Relaxed structures: P42/mnm CoF2(110) on P21/c TaON(11-1)

2 cells of CoF2(110) on 1 of TaON(11-1), with [001] along [101]; the film is strained by +3.2% and −3.4% in the plane and −0.5% along its normal. The learned potential PET-MAD placed the film on the substrate, for up to three pairs of terminations. DFT then relaxed up to 6 Å on each side of the interface, with the rest of the substrate held and the rest of the film rigid, and the same atoms of each slab alone.

The interface (24 Co, 48 F, 24 N, 24 O and 24 Ta atoms), relaxed in r2SCAN+rVV10:
144
Lattice="6.5438 0 0 3.1038 6.3443 0 0 0 50.4" pbc="T T F"
O 4.089 2.143 6.661
N 1.186 1.317 6.958
N 5.754 4.385 7.003
O 5.665 0.135 7.417
Ta 5.869 2.36 7.427
O 2.901 4.214 7.709
Ta 4.271 5.789 7.67
Ta 2.66 2.187 8.005
Ta 7.475 5.063 7.974
N 3.007 0.143 8.44
N 7.354 3.153 8.677
O 4.774 2.341 9.026
O 3.967 6.031 9.601
N 7.826 5.365 9.991
N 2.562 2.02 10.176
Ta 5.969 6.264 10.481
Ta 7.719 3.397 10.722
O 5.7 4.272 10.691
Ta 4.399 2.723 10.948
O 6.407 1.862 11.033
Ta 9.214 6.247 11.22
N 3.019 4.136 11.476
N 4.255 0.787 11.704
O 1.554 0.071 12.035
O 7.421 3.72 12.708
N 4.733 3.007 13.042
N 9.066 6.002 13.272
Ta 2.867 3.895 13.529
Ta 4.587 1.079 13.803
O 2.597 1.918 13.76
Ta 1.284 0.357 14.005
O 6.378 5.863 14.048
Ta 6.108 3.886 14.279
N 6.453 1.779 14.536
N 4.242 4.774 14.766
O 8.098 4.061 15.1
O 4.317 1.366 15.773
N 1.629 0.652 16.107
N 5.963 3.648 16.337
Ta 6.307 1.541 16.594
O 9.141 5.908 16.825
Ta 4.587 5.069 16.868
O 3.274 3.509 17.113
Ta 7.828 4.348 17.07
Ta 3.004 1.532 17.343
N 6.453 5.769 17.601
N 7.683 2.42 17.831
O 4.994 1.707 18.165
O 4.317 5.356 18.838
N 8.172 4.642 19.167
N 2.857 1.291 19.401
Ta 6.309 5.53 19.651
Ta 1.478 2.712 19.93
O 6.024 3.562 19.87
Ta 4.712 2.009 20.141
O 6.713 1.156 20.178
Ta 3.005 5.513 20.399
N 3.329 3.407 20.687
N 4.586 0.065 20.89
O 4.989 5.711 21.234
O 7.701 3.05 21.883
N 5.08 2.292 22.221
N 2.866 5.275 22.452
Ta 3.194 3.193 22.795
Ta 4.938 0.353 22.935
O 2.939 1.206 22.975
Ta 4.712 5.973 23.178
O 6.702 5.186 23.263
Ta 6.479 3.124 23.458
N 6.751 1.058 23.763
N 4.625 4.053 23.99
O 1.824 3.35 24.258
F 4.628 0.549 24.967
F 1.986 0.005 25.221
F 6.326 2.788 25.643
Co 6.625 0.765 25.858
Co 4.809 4.148 26.07
Co 8.251 3.782 26.169
F 3.414 2.637 26.314
F 3.112 5.206 26.382
F 6.663 5.024 26.52
Co 3.382 0.655 26.584
F 5.188 0.979 27.428
F 1.554 1.074 27.394
F 4.892 3.992 28.123
F 8.188 3.813 28.17
F 6.468 6.01 29.161
Co 1.687 0.902 29.391
Co 5.022 0.875 29.4
F 3.352 2.073 29.445
Co 3.278 4.023 29.386
Co 6.533 4.048 29.372
F 3.21 5.979 29.398
F 6.6 2.113 29.549
F 4.905 4.087 30.673
F 8.177 4.087 30.673
F 1.717 0.914 31.37
F 4.989 0.914 31.37
F 3.29 2.851 32.649
F 6.562 2.851 32.649
Co 3.353 0.915 32.651
Co 6.625 0.915 32.651
Co 4.904 4.087 32.65
Co 8.176 4.087 32.65
F 3.247 5.323 32.653
F 6.518 5.323 32.653
F 1.717 0.915 33.931
F 4.989 0.915 33.931
F 4.904 4.086 34.628
F 8.176 4.086 34.628
Co 1.717 0.915 35.908
Co 4.988 0.915 35.908
F 3.33 2.15 35.91
F 6.602 2.15 35.91
Co 3.269 4.087 35.908
Co 6.541 4.087 35.908
F 3.206 6.023 35.906
F 6.478 6.023 35.906
F 4.905 4.087 37.188
F 8.177 4.087 37.188
F 1.717 0.914 37.885
F 4.989 0.914 37.885
Co 3.354 0.912 39.118
Co 6.626 0.912 39.118
F 3.288 2.842 39.162
F 6.56 2.842 39.162
Co 4.902 4.086 39.213
Co 8.174 4.086 39.213
F 3.245 5.326 39.153
F 6.517 5.326 39.153
F 1.718 0.91 40.419
F 4.99 0.91 40.419
F 4.905 4.096 41.183
F 8.177 4.096 41.183
Co 1.723 0.917 42.356
Co 4.995 0.917 42.356
F 3.32 2.092 42.559
F 6.592 2.092 42.559
Co 3.28 4.088 42.642
Co 6.552 4.088 42.642
F 3.229 6.086 42.583
F 6.501 6.086 42.583
F 4.916 4.081 43.727
F 8.188 4.081 43.727

The strained slab of P42/mnm CoF2(110) alone (24 Co and 48 F atoms), relaxed in r2SCAN+rVV10:
72
Lattice="6.5438 0 0 3.1038 6.3443 0 0 0 32" pbc="T T F"
F 1.725 0.808 6.576
F 4.997 0.809 6.575
Co 3.36 0.863 7.693
Co 6.631 0.863 7.693
F 3.293 2.853 7.74
F 6.565 2.853 7.739
F 3.254 5.211 7.775
F 6.526 5.211 7.774
Co 4.909 4.037 7.911
Co 8.181 4.037 7.911
F 1.72 0.874 9.097
F 4.992 0.874 9.097
F 4.907 4.021 9.864
F 8.179 4.021 9.864
Co 1.719 0.856 11.075
Co 4.991 0.855 11.075
F 3.34 2.087 11.114
F 6.612 2.087 11.114
F 3.203 5.964 11.099
F 6.475 5.964 11.098
Co 3.271 4.025 11.15
Co 6.543 4.025 11.15
F 4.907 4.026 12.394
F 8.179 4.026 12.394
F 1.719 0.853 13.091
F 4.99 0.853 13.091
Co 3.355 0.854 14.371
Co 6.627 0.854 14.371
F 3.292 2.79 14.37
F 6.564 2.79 14.37
Co 4.906 4.026 14.371
Co 8.178 4.026 14.371
F 3.248 5.262 14.374
F 6.52 5.262 14.374
F 1.719 0.854 15.652
F 4.991 0.854 15.652
F 4.907 4.025 16.349
F 8.178 4.025 16.349
Co 1.718 0.854 17.629
Co 4.99 0.854 17.629
F 3.333 2.09 17.631
F 6.604 2.09 17.631
Co 3.271 4.026 17.629
Co 6.543 4.026 17.629
F 3.208 5.962 17.627
F 6.48 5.962 17.627
F 4.907 4.026 18.909
F 8.179 4.026 18.909
F 1.719 0.853 19.606
F 4.99 0.853 19.606
Co 3.356 0.852 20.84
Co 6.628 0.852 20.84
F 3.29 2.782 20.883
F 6.562 2.782 20.883
Co 4.904 4.025 20.934
Co 8.176 4.025 20.934
F 3.247 5.265 20.873
F 6.519 5.265 20.873
F 1.72 0.85 22.14
F 4.992 0.85 22.14
F 4.907 4.035 22.904
F 8.179 4.035 22.904
Co 1.725 0.857 24.077
Co 4.997 0.857 24.077
F 3.322 2.032 24.28
F 6.594 2.032 24.28
F 3.231 6.026 24.304
F 6.503 6.026 24.304
Co 3.282 4.028 24.363
Co 6.554 4.028 24.363
F 4.918 4.021 25.448
F 8.19 4.021 25.448
